Relaxed surfaces of PaSi3 (Pm-3m)

Miller indices refer to the conventional cell with roughly a = 4.1 Å. A slab's termination, or an adsorbate's site, needn't be the most stable one. Unless it was free, the lattice is the bulk crystal's, which may come from another functional.

A (111) slab (7 Pa and 21 Si atoms), relaxed in PBEsol with the first 12 atoms held:
28
Lattice="5.7595 0 0 2.8798 4.9879 0 0 0 29.6079" pbc="T T F"
Pa 2.88 1.663 12.453
Si 5.76 1.663 12.453
Si 4.32 4.157 12.453
Si 7.199 4.157 12.453
Pa 0 0 14.804
Si 2.88 0 14.804
Si 1.44 2.494 14.804
Si 4.32 2.494 14.804
Si 1.44 0.831 17.155
Si 4.32 0.831 17.155
Si 2.88 3.325 17.155
Pa 5.76 3.325 17.155
Si 2.88 0.235 7.831
Si 1.643 2.376 7.831
Si 4.116 2.376 7.831
Pa 0 0 7.886
Si 1.494 0.862 10.077
Si 4.266 0.862 10.077
Si 2.88 3.263 10.077
Pa 5.76 3.325 10.113
Pa 2.88 1.663 19.495
Si 5.76 1.725 19.531
Si 4.373 4.126 19.531
Si 7.146 4.126 19.531
Pa 0 0 21.722
Si 4.523 2.611 21.777
Si 6.996 2.611 21.777
Si 5.76 4.753 21.777

A (110) slab (10 Pa and 30 Si atoms), relaxed in PBEsol with the first 20 atoms held:
40
Lattice="5.7595 0 0 0 8.1452 0 0 0 29.8988" pbc="T T F"
Si 0 0 12.07
Pa 2.88 0 12.07
Si 0 4.073 12.07
Pa 2.88 4.073 12.07
Si 1.44 2.036 13.51
Si 4.32 2.036 13.51
Si 1.44 6.109 13.51
Si 4.32 6.109 13.51
Pa 0 0 14.949
Si 2.88 0 14.949
Pa 0 4.073 14.949
Si 2.88 4.073 14.949
Si 1.44 2.036 16.389
Si 4.32 2.036 16.389
Si 1.44 6.109 16.389
Si 4.32 6.109 16.389
Si 0 0 17.829
Pa 2.88 0 17.829
Si 0 4.073 17.829
Pa 2.88 4.073 17.829
Si 1.712 6.109 7.966
Si 4.047 6.109 7.966
Si 2.88 4.179 9.11
Si 2.88 8.039 9.11
Pa 0 4.131 9.272
Pa 0 8.087 9.272
Si 1.461 2.036 10.563
Si 4.298 2.036 10.563
Si 1.511 6.109 10.579
Si 4.249 6.109 10.579
Si 1.511 2.036 19.32
Si 4.249 2.036 19.32
Si 1.461 6.109 19.336
Si 4.298 6.109 19.336
Pa 0 0.058 20.627
Pa 0 4.015 20.627
Si 2.88 0.107 20.788
Si 2.88 3.966 20.788
Si 1.712 2.036 21.932
Si 4.047 2.036 21.932

A (211) slab (7 Pa and 21 Si atoms), relaxed in PBEsol:
28
Lattice="5.7595 0 0 0 7.0539 0 0 0 27.1384" pbc="T T F"
Si 2.769 2.476 8.7
Si 5.648 6.334 8.667
Pa 5.649 2.267 8.785
Si 1.516 4.547 9.349
Si 4.021 4.547 9.349
Pa 2.769 7.009 10.25
Si 5.649 0.325 10.764
Si 1.419 2.389 11.083
Si 4.119 2.389 11.083
Si 2.768 4.694 11.898
Pa 5.648 4.702 11.858
Si 1.359 7.03 12.787
Si 4.178 7.03 12.787
Pa 2.769 2.351 13.569
Si 5.648 2.351 13.569
Si 1.359 4.727 14.351
Si 4.178 4.727 14.351
Si 2.768 0.009 15.241
Pa 5.648 0 15.281
Si 1.419 2.313 16.055
Si 4.119 2.313 16.055
Si 5.649 4.377 16.374
Pa 2.769 4.747 16.888
Si 1.516 0.156 17.789
Si 4.021 0.156 17.79
Si 2.769 2.227 18.439
Pa 5.649 2.436 18.353
Si 5.648 5.423 18.472

A (221) slab (16 Pa and 48 Si atoms), relaxed in PBEsol with the first 20 atoms held:
64
Lattice="5.7595 0 0 0 17.2786 0 0 0 26.3603" pbc="T T F"
Si 1.44 4.32 11.823
Si 4.32 4.32 11.823
Si 1.44 12.959 11.823
Si 4.32 12.959 11.823
Pa 0 1.92 12.501
Si 2.88 1.92 12.501
Si 0 10.559 12.501
Pa 2.88 10.559 12.501
Si 1.44 8.159 13.18
Si 4.32 8.159 13.18
Si 1.44 16.799 13.18
Si 4.32 16.799 13.18
Pa 0 5.76 13.859
Si 2.88 5.76 13.859
Si 0 14.399 13.859
Pa 2.88 14.399 13.859
Si 1.44 3.36 14.538
Si 4.32 3.36 14.538
Si 1.44 11.999 14.538
Si 4.32 11.999 14.538
Si 1.166 1.416 7.963
Si 4.594 1.416 7.963
Si 2.88 7.952 8.484
Si 0 16.595 8.45
Pa 0 7.639 8.594
Pa 2.88 16.37 8.573
Si 1.241 5.167 9.203
Si 4.518 5.167 9.203
Si 1.651 13.824 9.229
Si 4.109 13.824 9.229
Si 0 2.943 9.692
Pa 2.88 2.868 9.819
Si 2.88 11.704 9.765
Pa 0 11.536 9.875
Si 1.558 9.167 10.317
Si 4.202 9.167 10.317
Si 1.401 0.484 10.472
Si 4.358 0.484 10.472
Si 2.88 15.297 11.149
Si 0 6.676 11.169
Pa 2.88 6.71 11.164
Pa 0 15.352 11.167
Si 0 1.004 15.191
Pa 2.88 0.969 15.197
Pa 0 9.605 15.193
Si 2.88 9.661 15.211
Si 1.401 7.196 15.888
Si 4.358 7.196 15.888
Si 1.558 15.791 16.043
Si 4.202 15.791 16.043
Pa 2.88 4.812 16.541
Pa 0 13.421 16.485
Si 2.88 13.254 16.595
Si 0 4.737 16.668
Si 1.651 11.134 17.131
Si 4.109 11.134 17.131
Si 1.241 2.513 17.158
Si 4.518 2.513 17.158
Pa 0 0.04 17.766
Pa 2.88 8.588 17.787
Si 0 8.363 17.91
Si 2.88 17.006 17.876
Si 1.166 6.263 18.397
Si 4.594 6.263 18.397
